Relaxed structures: I41/amd TiO2(112) on Pnma Bi2S3(100)

3 cells of TiO2(112) on 2 of Bi2S3(100), with [3-1-1] along [010]; the film is strained by +4.4% and −3.3% in the plane and −0.6% along its normal. The learned potential PET-MAD placed the film on the substrate, for up to three pairs of terminations. DFT then relaxed up to 6 Å on each side of the interface, with the rest of the substrate held and the rest of the film rigid, and the same atoms of each slab alone.

The interface (32 Bi, 96 O, 48 S and 48 Ti atoms), relaxed in r2SCAN+rVV10:
224
Lattice="-7.9724 0 0 -3.9862 -11.1017 0 0 0 56" pbc="T T F"
S -10.97 -8.989 7.056
S -6.983 -8.989 7.056
Bi -8.978 -10.616 7.815
Bi -4.991 -10.616 7.815
S -8.979 -6.052 8.014
S -4.992 -6.052 8.014
S -6.982 -1.444 9.035
S -2.996 -1.444 9.035
Bi -6.985 -7.261 9.228
Bi -2.999 -7.261 9.228
Bi -8.975 -3.551 9.803
Bi -4.989 -3.551 9.803
S -8.977 -9.636 10.159
S -4.99 -9.636 10.159
S -6.983 -4.909 10.984
S -2.997 -4.909 10.984
Bi -6.982 -0.293 11.389
Bi -2.996 -0.293 11.389
S -4.989 -2.096 12.034
S -1.002 -2.096 12.034
S -6.976 -7.694 12.848
S -2.99 -7.694 12.848
Bi -8.969 -5.913 13.461
Bi -4.983 -5.913 13.461
S -8.969 -10.471 13.898
S -4.983 -10.471 13.898
S -6.976 -4.123 14.729
S -2.99 -4.123 14.729
Bi -10.962 -9.166 15.121
Bi -6.976 -9.166 15.121
Bi -4.983 -1.936 15.452
Bi -0.997 -1.936 15.452
S -8.969 -6.979 15.843
S -4.983 -6.979 15.843
S -6.976 -0.631 16.675
S -2.99 -0.631 16.675
Bi -6.976 -5.189 17.112
Bi -2.99 -5.189 17.112
S -8.969 -3.408 17.725
S -4.983 -3.408 17.725
S -10.962 -8.958 18.538
S -6.976 -8.958 18.538
Bi -8.969 -10.739 19.151
Bi -4.983 -10.739 19.151
S -8.969 -6.182 19.588
S -4.983 -6.182 19.588
S -6.976 -1.428 20.419
S -2.99 -1.428 20.419
Bi -6.976 -7.487 20.81
Bi -2.99 -7.487 20.81
Bi -8.969 -3.615 21.142
Bi -4.983 -3.615 21.142
S -8.969 -9.674 21.533
S -4.983 -9.674 21.533
S -6.976 -4.92 22.365
S -2.99 -4.92 22.365
Bi -6.976 -0.362 22.801
Bi -2.99 -0.362 22.801
S -4.983 -2.143 23.415
S -0.997 -2.143 23.415
S -6.962 -7.605 24.234
S -2.973 -7.613 24.185
Bi -8.936 -5.771 24.893
Bi -4.962 -5.787 24.872
S -8.923 -10.432 25.229
S -4.994 -10.456 25.255
S -6.955 -4.056 26.085
S -2.978 -4.027 26.108
Bi -10.941 -9.036 26.406
Bi -6.959 -9.048 26.457
Bi -4.962 -1.626 26.876
Bi -0.99 -1.64 26.935
S -8.983 -6.982 27.238
S -4.942 -7.009 27.213
S -6.947 -0.43 28.076
S -2.985 -0.457 28.184
Bi -6.928 -5.127 28.473
Bi -2.994 -5.03 28.491
S -5.045 -3.353 29.201
S -8.896 -3.518 29.251
O -6.096 -5.667 30.85
O -10.159 -9.254 30.895
O -7.347 -8.179 30.877
O -7.372 -0.791 30.948
O -2.311 -1.748 31.047
O -3.175 -4.751 31.053
Ti -8.97 -8.252 31.824
Ti -4.908 -4.533 31.752
Ti -10.319 -10.817 31.944
Ti -2.236 -3.399 31.917
Ti -1.017 -0.811 31.884
Ti -6.319 -7.149 31.976
O -3.791 -3.185 32.841
O -8.705 -9.632 32.883
O -7.788 -6.859 32.928
O -4.778 -5.924 32.9
O -8.706 -2.265 32.864
O -11.757 -10.545 32.962
O -10.263 -7.293 33.047
O -6.255 -3.625 33.027
O -6.264 -10.978 33.102
O -5.252 -8.316 33.118
O -5.253 -0.906 33.12
O -9.23 -4.6 33.166
Ti -3.94 -7.15 34.05
Ti -7.931 -10.884 34.081
Ti -7.878 -3.483 34.073
Ti -5.107 -9.906 34.249
Ti -9.102 -6.214 34.213
Ti -5.087 -2.549 34.158
O -3.7 -1.374 35.04
O -3.719 -8.744 35.072
O -2.768 -6.005 35.136
O -7.683 -5.061 35.065
O -6.729 -2.304 35.119
O -6.758 -9.694 35.155
O -4.306 -11.091 35.54
O -9.214 -10.187 35.457
O -8.293 -7.39 35.533
O -5.226 -6.482 35.465
O -4.287 -3.7 35.505
O -1.228 -2.774 35.461
Ti -10.898 -9.909 36.39
Ti -6.912 -6.209 36.39
Ti -2.926 -2.508 36.39
Ti -8.03 -9.052 36.496
Ti -4.044 -5.352 36.496
Ti -8.03 -1.651 36.496
O -9.712 -8.786 37.444
O -6.684 -7.834 37.376
O -5.726 -5.086 37.444
O -2.698 -4.133 37.376
O -1.74 -1.385 37.444
O -6.684 -0.433 37.376
O -7.223 -10.168 37.832
O -4.198 -9.213 37.762
O -3.237 -6.467 37.832
O -8.184 -5.512 37.762
O -7.223 -2.767 37.832
O -4.198 -1.811 37.762
Ti -5.877 -8.948 38.708
Ti -1.891 -5.248 38.708
Ti -5.877 -1.547 38.708
Ti -3.009 -8.092 38.814
Ti -6.996 -4.391 38.814
Ti -3.009 -0.691 38.814
O -5.65 -10.574 39.695
O -9.636 -6.873 39.695
O -5.65 -3.172 39.695
O -4.691 -7.826 39.762
O -8.677 -4.125 39.762
O -4.691 -0.425 39.762
O -7.149 -8.252 40.08
O -3.163 -4.551 40.08
O -7.149 -0.851 40.08
O -10.175 -9.207 40.151
O -6.188 -5.506 40.151
O -2.202 -1.806 40.151
Ti -8.828 -7.988 41.027
Ti -4.842 -4.287 41.027
Ti -0.856 -0.586 41.027
Ti -9.947 -10.831 41.133
Ti -5.961 -7.131 41.133
Ti -1.974 -3.43 41.133
O -8.601 -9.613 42.013
O -4.615 -5.912 42.013
O -8.601 -2.212 42.013
O -11.629 -10.566 42.081
O -7.642 -6.865 42.081
O -3.656 -3.164 42.081
O -6.114 -10.992 42.398
O -10.101 -7.291 42.398
O -6.114 -3.59 42.398
O -5.153 -8.246 42.469
O -9.14 -4.546 42.469
O -5.153 -0.845 42.469
Ti -7.793 -10.727 43.345
Ti -3.807 -7.027 43.345
Ti -7.793 -3.326 43.345
Ti -4.926 -9.871 43.451
Ti -8.912 -6.17 43.451
Ti -4.926 -2.47 43.451
O -3.559 -8.695 44.311
O -7.545 -4.994 44.311
O -3.559 -1.294 44.311
O -6.62 -9.615 44.39
O -2.634 -5.914 44.39
O -6.62 -2.214 44.39
O -9.077 -10.085 44.699
O -5.091 -6.384 44.699
O -1.105 -2.684 44.699
O -4.151 -11.029 44.77
O -8.137 -7.328 44.77
O -4.151 -3.627 44.77
Ti -10.716 -9.882 45.631
Ti -6.729 -6.181 45.631
Ti -2.743 -2.48 45.631
Ti -7.941 -8.898 45.76
Ti -3.955 -5.197 45.76
Ti -7.941 -1.497 45.76
O -9.598 -8.751 46.748
O -6.565 -7.796 46.682
O -5.612 -5.05 46.748
O -2.579 -4.095 46.682
O -1.625 -1.349 46.748
O -6.565 -0.395 46.682
O -4.067 -9.265 46.931
O -8.053 -5.565 46.931
O -4.067 -1.864 46.931
O -7.193 -10.124 47.004
O -3.207 -6.423 47.004
O -7.193 -2.723 47.004
Ti -5.552 -9.028 47.886
Ti -9.539 -5.327 47.886
Ti -5.552 -1.627 47.886
Ti -2.951 -7.85 48.013
Ti -6.937 -4.149 48.013
Ti -2.951 -0.448 48.013
O -5.704 -10.586 48.926
O -4.578 -7.922 48.943
O -9.69 -6.886 48.926
O -8.564 -4.221 48.943
O -5.704 -3.185 48.926
O -4.578 -0.521 48.943

The strained slab of I41/amd TiO2(112) alone (96 O and 48 Ti atoms), relaxed in r2SCAN+rVV10:
144
Lattice="-7.9724 0 0 -3.9862 -11.1017 0 0 0 32" pbc="T T F"
O -10.129 -9.229 6.982
O -7.299 -8.181 6.981
O -6.143 -5.529 6.982
O -3.313 -4.481 6.982
O -2.156 -1.828 6.982
O -7.299 -0.78 6.981
Ti -8.927 -8.239 7.903
Ti -4.941 -4.538 7.903
Ti -0.955 -0.837 7.903
Ti -10.295 -10.78 8.018
Ti -6.309 -7.08 8.018
Ti -2.323 -3.379 8.018
O -8.677 -9.638 8.949
O -4.69 -5.937 8.95
O -8.677 -2.236 8.949
O -3.795 -10.523 8.989
O -7.782 -6.822 8.989
O -3.795 -3.122 8.989
O -6.259 -11.026 9.154
O -5.28 -8.294 9.222
O -10.245 -7.326 9.154
O -9.266 -4.593 9.222
O -6.259 -3.625 9.153
O -5.28 -0.893 9.222
Ti -7.923 -10.888 10.154
Ti -3.937 -7.187 10.155
Ti -7.923 -3.487 10.154
Ti -5.127 -9.923 10.286
Ti -9.113 -6.222 10.286
Ti -5.127 -2.522 10.286
O -3.725 -8.763 11.148
O -7.711 -5.062 11.148
O -3.725 -1.362 11.148
O -6.763 -9.709 11.221
O -2.776 -6.008 11.221
O -6.763 -2.308 11.221
O -9.227 -10.183 11.532
O -5.241 -6.482 11.532
O -1.255 -2.782 11.532
O -4.315 -11.1 11.602
O -8.301 -7.399 11.602
O -4.315 -3.698 11.602
Ti -10.917 -9.917 12.469
Ti -6.931 -6.216 12.469
Ti -2.945 -2.516 12.469
Ti -8.049 -9.06 12.575
Ti -4.063 -5.36 12.575
Ti -8.049 -1.659 12.575
O -9.731 -8.794 13.523
O -6.703 -7.842 13.455
O -5.745 -5.094 13.523
O -2.717 -4.141 13.455
O -1.759 -1.393 13.523
O -6.703 -0.441 13.455
O -4.217 -9.22 13.841
O -8.203 -5.52 13.841
O -4.217 -1.819 13.841
O -7.242 -10.176 13.911
O -3.256 -6.475 13.911
O -7.242 -2.775 13.911
Ti -5.896 -8.956 14.787
Ti -1.91 -5.256 14.787
Ti -5.896 -1.555 14.787
Ti -3.028 -8.1 14.893
Ti -7.014 -4.399 14.893
Ti -3.028 -0.698 14.893
O -5.668 -10.582 15.774
O -4.71 -7.834 15.841
O -9.655 -6.881 15.774
O -8.696 -4.133 15.841
O -5.668 -3.18 15.774
O -4.71 -0.432 15.841
O -10.193 -9.215 16.229
O -7.168 -8.26 16.159
O -6.207 -5.514 16.229
O -3.182 -4.559 16.159
O -2.221 -1.814 16.229
O -7.168 -0.858 16.159
Ti -8.847 -7.995 17.105
Ti -4.861 -4.295 17.105
Ti -0.875 -0.594 17.105
Ti -9.966 -10.839 17.212
Ti -5.979 -7.139 17.212
Ti -1.993 -3.438 17.212
O -8.62 -9.621 18.092
O -4.634 -5.92 18.092
O -8.62 -2.22 18.092
O -11.647 -10.573 18.159
O -7.661 -6.873 18.159
O -3.675 -3.172 18.159
O -6.133 -10.999 18.477
O -5.172 -8.254 18.548
O -10.12 -7.299 18.477
O -9.158 -4.554 18.548
O -6.133 -3.598 18.477
O -5.172 -0.853 18.548
Ti -7.812 -10.735 19.424
Ti -3.826 -7.035 19.424
Ti -7.812 -3.334 19.424
Ti -4.945 -9.879 19.53
Ti -8.931 -6.178 19.53
Ti -4.945 -2.477 19.53
O -3.578 -8.703 20.39
O -7.564 -5.002 20.39
O -3.578 -1.301 20.39
O -6.639 -9.623 20.469
O -2.653 -5.922 20.469
O -6.639 -2.221 20.469
O -4.17 -11.036 20.849
O -9.096 -10.092 20.778
O -8.156 -7.336 20.849
O -5.11 -6.392 20.778
O -4.17 -3.635 20.849
O -1.123 -2.691 20.778
Ti -10.735 -9.889 21.71
Ti -6.748 -6.189 21.71
Ti -2.762 -2.488 21.71
Ti -7.96 -8.906 21.839
Ti -3.974 -5.205 21.839
Ti -7.96 -1.505 21.839
O -9.617 -8.758 22.827
O -6.584 -7.804 22.761
O -5.63 -5.058 22.827
O -2.598 -4.103 22.761
O -1.644 -1.357 22.827
O -6.584 -0.403 22.761
O -4.086 -9.273 23.009
O -8.072 -5.573 23.009
O -4.086 -1.872 23.009
O -7.212 -10.132 23.083
O -3.225 -6.431 23.083
O -7.212 -2.731 23.083
Ti -5.571 -9.036 23.965
Ti -9.557 -5.335 23.965
Ti -5.571 -1.634 23.965
Ti -2.969 -7.857 24.091
Ti -6.956 -4.157 24.091
Ti -2.969 -0.456 24.091
O -5.723 -10.594 25.005
O -4.597 -7.93 25.021
O -9.709 -6.894 25.005
O -8.583 -4.229 25.021
O -5.723 -3.193 25.005
O -4.597 -0.529 25.021
